Relaxed structures: R-3m PdCoO2(0001) on P63/mcm Zr5Al3C(0001)

9 cells of PdCoO2(0001) on 1 of Zr5Al3C(0001), with [11-20] along [11-20]; the film is strained by −1.8% and −1.8% in the plane and +0.9% along its normal. The learned potential PET-MAD placed the film on the substrate, for up to three pairs of terminations. DFT then relaxed up to 6 Å on each side of the interface, with the rest of the substrate held and the rest of the film rigid, and the same atoms of each slab alone.

The interface (15 Al, 5 C, 18 Co, 36 O, 18 Pd and 25 Zr atoms), relaxed in r2SCAN+rVV10:
117
Lattice="8.2969 0 0 -4.1485 7.1853 0 0 0 38.4" pbc="T T F"
Zr 4.165 2.409 7.05
Zr -0.017 4.783 7.05
C -4.147 7.183 8.077
Al 3.339 0.003 8.412
Al -1.668 2.89 8.445
Al 2.476 4.295 8.413
Zr 6.237 0.003 8.492
Zr 1.031 1.785 8.496
Zr -3.115 5.398 8.495
C -4.147 7.182 9.613
Zr 4.141 2.394 9.776
Zr 0.005 4.798 9.775
Zr 1.872 0.001 11.188
Al 4.955 0.002 11.207
Zr -0.933 1.618 11.191
Al 1.67 2.898 11.207
Al -2.474 4.287 11.205
Zr 3.216 5.566 11.19
C 0 0 12.575
Zr 4.149 2.395 12.575
Zr 0 4.79 12.575
Al 3.324 0 13.98
Zr 6.44 0 13.98
Zr 0.928 1.608 13.98
Al -1.662 2.879 13.98
Al 2.486 4.306 13.98
Zr -3.22 5.577 13.98
C 0.004 0.003 15.386
Zr 4.133 2.407 15.421
Zr 0.019 4.772 15.424
Zr 1.88 0.008 16.74
Zr 7.345 1.624 16.736
Zr 3.209 5.543 16.724
Al -2.449 4.243 16.849
Al 0.752 7.184 16.825
Al 1.699 2.939 16.872
C 4.138 7.174 18.177
Zr 4.149 2.38 18.595
Zr -0.017 4.797 18.563
Zr 2.218 7.151 19.349
Zr 0.921 1.658 19.361
Zr -3.189 5.533 19.365
Al -1.614 2.797 19.544
Al 2.511 4.371 19.54
Al -0.936 7.178 19.559
Pd 1.261 5.602 21.349
Pd 4.319 0.871 21.412
Pd 2.71 2.986 21.415
Pd 0.044 3.269 21.359
Pd 5.366 3.316 21.405
Pd -1.364 5.493 21.36
Pd 1.471 0.529 21.541
Pd 7.061 1.014 21.524
Pd 3.838 5.6 21.538
O 1.36 0.785 23.626
O 4.149 0.788 23.572
O 6.909 0.78 23.621
O -0.003 3.179 23.56
O 2.749 3.167 23.576
O 5.513 3.19 23.573
O -1.402 5.571 23.558
O 1.371 5.584 23.556
O 4.14 5.58 23.623
Co -0.011 4.778 24.545
Co 1.368 2.387 24.569
Co 4.137 2.382 24.56
Co 6.904 2.389 24.56
Co 2.747 4.774 24.561
Co 5.524 4.777 24.567
Co -1.39 7.168 24.56
Co 1.369 7.168 24.564
Co 4.136 7.172 24.599
O 2.756 1.58 25.548
O 5.522 1.586 25.547
O -1.388 3.983 25.541
O 1.365 3.983 25.541
O 4.134 3.978 25.548
O -0.011 6.368 25.54
O -0.017 1.595 25.556
O -2.764 6.371 25.555
O 2.745 6.363 25.555
Pd -0.01 1.585 27.544
Pd 2.756 1.585 27.544
Pd 5.521 1.585 27.544
Pd -1.393 3.98 27.544
Pd 1.373 3.98 27.544
Pd 4.138 3.98 27.544
Pd -2.776 6.376 27.544
Pd -0.01 6.376 27.544
Pd 2.755 6.376 27.544
O -0.011 1.59 29.507
O 2.755 1.59 29.507
O 5.521 1.59 29.507
O -1.393 3.985 29.507
O 1.372 3.985 29.507
O 4.138 3.985 29.507
O -2.776 6.38 29.507
O -0.011 6.38 29.507
O 2.755 6.38 29.507
Co 1.372 0.792 30.516
Co 4.137 0.792 30.516
Co 6.903 0.792 30.516
Co -0.011 3.187 30.516
Co 2.754 3.187 30.516
Co 5.52 3.187 30.516
Co -1.394 5.582 30.516
Co 1.372 5.582 30.516
Co 4.137 5.582 30.516
O 1.372 2.389 31.403
O 4.138 2.389 31.403
O 6.903 2.389 31.403
O -0.011 4.785 31.403
O 2.755 4.785 31.403
O 5.521 4.785 31.403
O -1.394 7.18 31.403
O 1.372 7.18 31.403
O 4.138 7.18 31.403

The strained slab of R-3m PdCoO2(0001) alone (18 Co, 36 O and 18 Pd atoms), relaxed in r2SCAN+rVV10:
72
Lattice="8.2969 0 0 -4.1485 7.1853 0 0 0 23.04" pbc="T T F"
Pd 1.361 0.788 6.556
Pd 4.127 0.788 6.556
Pd 6.892 0.788 6.556
Pd -0.022 3.183 6.556
Pd 2.744 3.183 6.556
Pd 5.509 3.183 6.556
Pd -1.405 5.578 6.556
Pd 1.361 5.578 6.556
Pd 4.127 5.578 6.556
O 1.366 0.778 8.627
O 4.132 0.778 8.627
O 6.897 0.778 8.627
O -0.017 3.173 8.627
O 2.749 3.173 8.627
O 5.515 3.173 8.627
O -1.399 5.568 8.627
O 1.366 5.568 8.627
O 4.132 5.568 8.627
Co 1.366 2.374 9.605
Co 4.131 2.374 9.605
Co 6.897 2.374 9.605
Co -0.017 4.769 9.605
Co 2.749 4.769 9.605
Co 5.514 4.769 9.605
Co -1.4 7.165 9.605
Co 1.366 7.165 9.605
Co 4.131 7.165 9.605
O -0.018 1.576 10.591
O 2.748 1.576 10.591
O 5.514 1.576 10.591
O -1.401 3.971 10.591
O 1.365 3.971 10.591
O 4.131 3.971 10.591
O -2.783 6.366 10.591
O -0.018 6.367 10.591
O 2.748 6.366 10.591
Pd -0.019 1.577 12.597
Pd 2.746 1.577 12.597
Pd 5.512 1.577 12.597
Pd -1.402 3.972 12.597
Pd 1.363 3.972 12.597
Pd 4.129 3.972 12.597
Pd -2.785 6.367 12.597
Pd -0.019 6.367 12.597
Pd 2.746 6.367 12.597
O -0.02 1.581 14.559
O 2.746 1.581 14.559
O 5.511 1.581 14.559
O -1.403 3.977 14.559
O 1.363 3.977 14.559
O 4.129 3.977 14.559
O -2.786 6.372 14.559
O -0.02 6.372 14.559
O 2.746 6.372 14.559
Co 1.362 0.784 15.568
Co 4.128 0.784 15.568
Co 6.894 0.784 15.568
Co -0.02 3.179 15.568
Co 2.745 3.179 15.568
Co 5.511 3.179 15.568
Co -1.403 5.574 15.568
Co 1.362 5.574 15.568
Co 4.128 5.574 15.568
O 1.363 2.381 16.456
O 4.128 2.381 16.456
O 6.894 2.381 16.456
O -0.02 4.776 16.456
O 2.746 4.776 16.456
O 5.511 4.776 16.456
O -1.403 7.171 16.456
O 1.363 7.171 16.456
O 4.128 7.171 16.456

The interface (15 Al, 5 C, 18 Co, 36 O, 18 Pd and 25 Zr atoms), relaxed in r2SCAN+rVV10:
117
Lattice="8.2969 0 0 -4.1485 7.1853 0 0 0 38.4" pbc="T T F"
Zr 4.165 2.409 7.077
Zr -0.017 4.783 7.077
C -4.147 7.183 8.103
Al 3.339 0.003 8.438
Al 2.476 4.295 8.439
Zr 6.237 0.003 8.518
Zr 1.031 1.785 8.523
Al -1.668 2.89 8.472
Zr -3.115 5.398 8.521
C -4.147 7.182 9.64
Zr 4.141 2.394 9.802
Zr 0.005 4.798 9.801
Zr 1.872 0.001 11.215
Al 4.955 0.002 11.233
Zr -0.933 1.618 11.217
Al 1.67 2.898 11.234
Al -2.474 4.287 11.231
Zr 3.216 5.566 11.216
C 0 0 12.602
Zr 4.149 2.395 12.602
Zr 0 4.79 12.602
Al 3.324 0 14.006
Zr 6.44 0 14.006
Zr 0.928 1.608 14.006
Al -1.662 2.879 14.006
Al 2.486 4.306 14.006
Zr -3.22 5.577 14.006
Zr 4.052 2.407 15.45
C -0.01 0.019 15.458
Zr 0.109 4.733 15.452
Al -2.444 4.325 16.632
Zr 3.254 5.533 16.712
Al 0.746 7.112 16.801
Zr -2.291 7.173 16.819
Zr 7.358 1.607 16.885
Al 1.673 2.866 16.986
Zr 4.337 2.44 18.125
Zr -0.162 4.67 18.406
C 4.091 7.093 18.354
Al 3.395 0.159 19.445
Zr 2.13 6.914 19.399
Zr 0.864 1.562 19.544
Zr -3.145 5.529 19.565
O 1.386 4.986 19.676
Al 6.393 2.772 19.944
Al 2.773 3.871 19.9
O -0.504 2.591 21.17
O 2.212 2.66 21.202
O 3.623 4.971 21.215
O 3.659 0.134 21.279
O 0.886 0.15 21.26
O 5.133 2.595 21.31
O -1.874 4.975 21.291
O 6.424 0.193 21.385
Co 3.66 1.784 22.308
Co 0.879 1.799 22.403
Co 6.429 1.767 22.434
Co -0.428 4.228 22.383
Co 5.042 4.174 22.369
Co 0.877 6.489 22.411
Co -1.871 6.57 22.368
Co 3.648 6.563 22.395
Co 2.168 4.236 22.453
O 2.286 1.011 23.309
O 5.006 1.005 23.331
O -1.884 3.384 23.339
O 3.656 3.359 23.308
O -3.262 5.772 23.342
O -0.466 0.965 23.373
O 0.859 3.394 23.363
O -0.498 5.764 23.352
O 2.256 5.784 23.384
Pd 3.654 3.373 25.347
Pd -0.483 0.977 25.377
Pd 2.281 0.996 25.35
Pd 5.03 0.993 25.356
Pd -1.884 3.383 25.36
Pd 0.877 3.382 25.377
Pd -3.261 5.774 25.363
Pd -0.499 5.773 25.371
Pd 2.27 5.779 25.384
O -0.495 0.985 27.364
O 2.27 0.985 27.364
O 5.036 0.985 27.364
O -1.878 3.381 27.364
O 0.887 3.381 27.364
O 3.653 3.381 27.364
O -3.261 5.776 27.364
O -0.495 5.776 27.364
O 2.27 5.776 27.364
Co 0.886 0.187 28.345
Co 3.652 0.187 28.345
Co 6.418 0.187 28.345
Co -0.496 2.582 28.345
Co 2.269 2.582 28.345
Co 5.035 2.582 28.345
Co -1.879 4.977 28.345
Co 0.886 4.977 28.345
Co 3.652 4.977 28.345
O 0.888 1.785 29.303
O 3.654 1.785 29.303
O 6.419 1.785 29.303
O -0.495 4.18 29.303
O 2.271 4.18 29.303
O 5.037 4.18 29.303
O -1.878 6.575 29.303
O 0.888 6.575 29.303
O 3.654 6.575 29.303
Pd 0.901 1.797 31.384
Pd 3.666 1.797 31.384
Pd 6.432 1.797 31.384
Pd -0.482 4.192 31.384
Pd 2.284 4.192 31.384
Pd 5.049 4.192 31.384
Pd -1.865 6.587 31.384
Pd 0.901 6.587 31.384
Pd 3.667 6.587 31.384

The strained slab of R-3m PdCoO2(0001) alone (18 Co, 36 O and 18 Pd atoms), relaxed in r2SCAN+rVV10:
72
Lattice="8.2969 0 0 -4.1485 7.1853 0 0 0 23.04" pbc="T T F"
O 0.895 0.172 6.541
O 3.661 0.172 6.54
O 6.426 0.172 6.541
O -0.488 2.567 6.541
O 2.278 2.567 6.541
O 5.044 2.567 6.541
O -1.871 4.962 6.542
O 0.895 4.963 6.541
O 3.66 4.963 6.541
Co 0.894 1.769 7.444
Co 3.66 1.769 7.444
Co 6.426 1.769 7.444
Co -0.488 4.164 7.444
Co 2.277 4.164 7.444
Co 5.043 4.164 7.444
Co -1.871 6.56 7.444
Co 0.894 6.559 7.444
Co 3.66 6.559 7.444
O -0.488 0.971 8.453
O 2.277 0.971 8.453
O 5.043 0.971 8.453
O -1.871 3.366 8.453
O 0.895 3.366 8.453
O 3.66 3.366 8.453
O -3.253 5.761 8.453
O -0.489 5.761 8.453
O 2.277 5.761 8.453
Pd -0.49 0.969 10.432
Pd 2.275 0.969 10.432
Pd 5.041 0.969 10.432
Pd -1.873 3.364 10.432
Pd 0.892 3.364 10.432
Pd 3.658 3.364 10.432
Pd -3.256 5.759 10.432
Pd -0.49 5.759 10.432
Pd 2.275 5.759 10.432
O -0.491 0.968 12.438
O 2.274 0.968 12.438
O 5.04 0.968 12.438
O -1.874 3.363 12.438
O 0.891 3.363 12.438
O 3.657 3.363 12.438
O -3.257 5.758 12.438
O -0.491 5.758 12.438
O 2.274 5.758 12.438
Co 0.89 0.169 13.418
Co 3.656 0.169 13.418
Co 6.422 0.169 13.418
Co -0.492 2.564 13.418
Co 2.273 2.564 13.418
Co 5.039 2.564 13.418
Co -1.875 4.96 13.418
Co 0.89 4.96 13.418
Co 3.656 4.96 13.418
O 0.892 1.767 14.376
O 3.658 1.767 14.376
O 6.423 1.767 14.376
O -0.491 4.163 14.376
O 2.275 4.163 14.376
O 5.04 4.163 14.376
O -1.874 6.558 14.376
O 0.892 6.558 14.376
O 3.658 6.558 14.376
Pd 0.905 1.779 16.457
Pd 3.67 1.779 16.457
Pd 6.436 1.779 16.457
Pd -0.478 4.174 16.457
Pd 2.288 4.174 16.457
Pd 5.053 4.174 16.457
Pd -1.861 6.569 16.457
Pd 0.905 6.569 16.457
Pd 3.67 6.569 16.457

The interface (15 Al, 5 C, 18 Co, 36 O, 18 Pd and 25 Zr atoms), relaxed in r2SCAN+rVV10:
117
Lattice="8.2969 0 0 -4.1485 7.1853 0 0 0 38.4" pbc="T T F"
Al -1.653 2.865 7.298
Al 2.497 4.323 7.303
Al -0.843 7.184 7.286
Zr 6.385 0.004 7.42
Zr 0.958 1.658 7.419
Zr -3.192 5.537 7.42
Zr 4.149 2.39 8.453
Zr 0.002 4.794 8.457
C 0 0.001 8.562
Al 4.908 0.002 9.959
Al 1.698 2.941 9.954
Al -2.452 4.246 9.953
Zr 1.857 0.001 10.086
Zr -0.925 1.609 10.09
Zr 3.224 5.58 10.091
C 0.003 0.001 11.449
Zr 4.15 2.397 11.461
Zr -0.001 4.788 11.46
Al 3.324 0 12.87
Zr 6.44 0 12.87
Zr 0.928 1.608 12.87
Al -1.662 2.879 12.87
Al 2.486 4.306 12.87
Zr -3.22 5.577 12.87
C 0 0 14.274
Zr 4.149 2.395 14.274
Zr 0 4.79 14.274
Zr 7.308 1.691 15.553
Al 1.715 2.928 15.625
Al -2.466 4.27 15.72
Al 0.754 7.176 15.658
Zr 1.755 0.018 15.791
Zr 3.237 5.634 15.755
Zr 4.124 2.334 17.026
Zr 0.091 4.748 17.01
C -0.242 0.444 17.151
C -3.831 6.658 17.919
Al 6.669 2.801 18.18
Al 2.533 4.191 18.244
Al -0.708 7.093 18.22
Zr 2.31 7.119 18.935
Zr 0.986 1.55 19.041
Zr -2.986 5.232 19.243
Zr 4.159 2.255 19.79
Zr 0.096 4.643 19.751
O 6.891 0.616 21
O 1.39 0.713 21.033
O 0.053 3.018 21.089
O -1.419 5.436 21.073
O 4.21 5.43 21.102
O 1.405 5.485 21.147
O 4.18 0.696 21.217
O 2.802 3.028 21.221
O 5.509 3.078 21.188
Co 6.931 2.238 22.149
Co 4.162 7.051 22.119
Co 1.401 2.249 22.205
Co 2.795 4.662 22.189
Co 5.542 4.655 22.231
Co -1.384 7.056 22.166
Co 1.407 7.056 22.201
Co 4.164 2.261 22.341
Co 0.013 4.649 22.29
O -0.002 1.441 23.121
O -2.762 6.279 23.137
O 2.808 6.258 23.136
O 2.751 1.428 23.202
O 5.596 1.452 23.192
O -1.366 3.814 23.183
O 1.418 3.862 23.187
O 4.157 3.895 23.215
O -0.009 6.266 23.182
Pd 2.772 1.448 25.205
Pd 0.012 1.454 25.173
Pd 5.564 1.456 25.201
Pd -1.365 3.84 25.197
Pd 1.408 3.859 25.198
Pd 4.166 3.87 25.21
Pd -2.748 6.259 25.18
Pd 0.007 6.252 25.195
Pd 2.79 6.253 25.178
O 0.018 1.46 27.192
O 2.784 1.46 27.192
O 5.55 1.46 27.192
O -1.365 3.855 27.192
O 1.401 3.855 27.192
O 4.167 3.855 27.192
O -2.747 6.25 27.192
O 0.018 6.25 27.192
O 2.784 6.25 27.192
Co 1.4 0.661 28.173
Co 4.166 0.661 28.173
Co 6.931 0.661 28.173
Co 0.017 3.056 28.173
Co 2.783 3.056 28.173
Co 5.548 3.056 28.173
Co -1.366 5.451 28.173
Co 1.4 5.451 28.173
Co 4.166 5.451 28.173
O 1.402 2.259 29.131
O 4.167 2.259 29.131
O 6.933 2.259 29.131
O 0.019 4.654 29.131
O 2.785 4.654 29.131
O 5.55 4.654 29.131
O -1.364 7.049 29.131
O 1.402 7.049 29.131
O 4.167 7.049 29.131
Pd 1.414 2.271 31.212
Pd 4.18 2.271 31.212
Pd 6.946 2.271 31.212
Pd 0.032 4.666 31.212
Pd 2.797 4.666 31.212
Pd 5.563 4.666 31.212
Pd -1.351 7.061 31.212
Pd 1.414 7.061 31.212
Pd 4.18 7.061 31.212
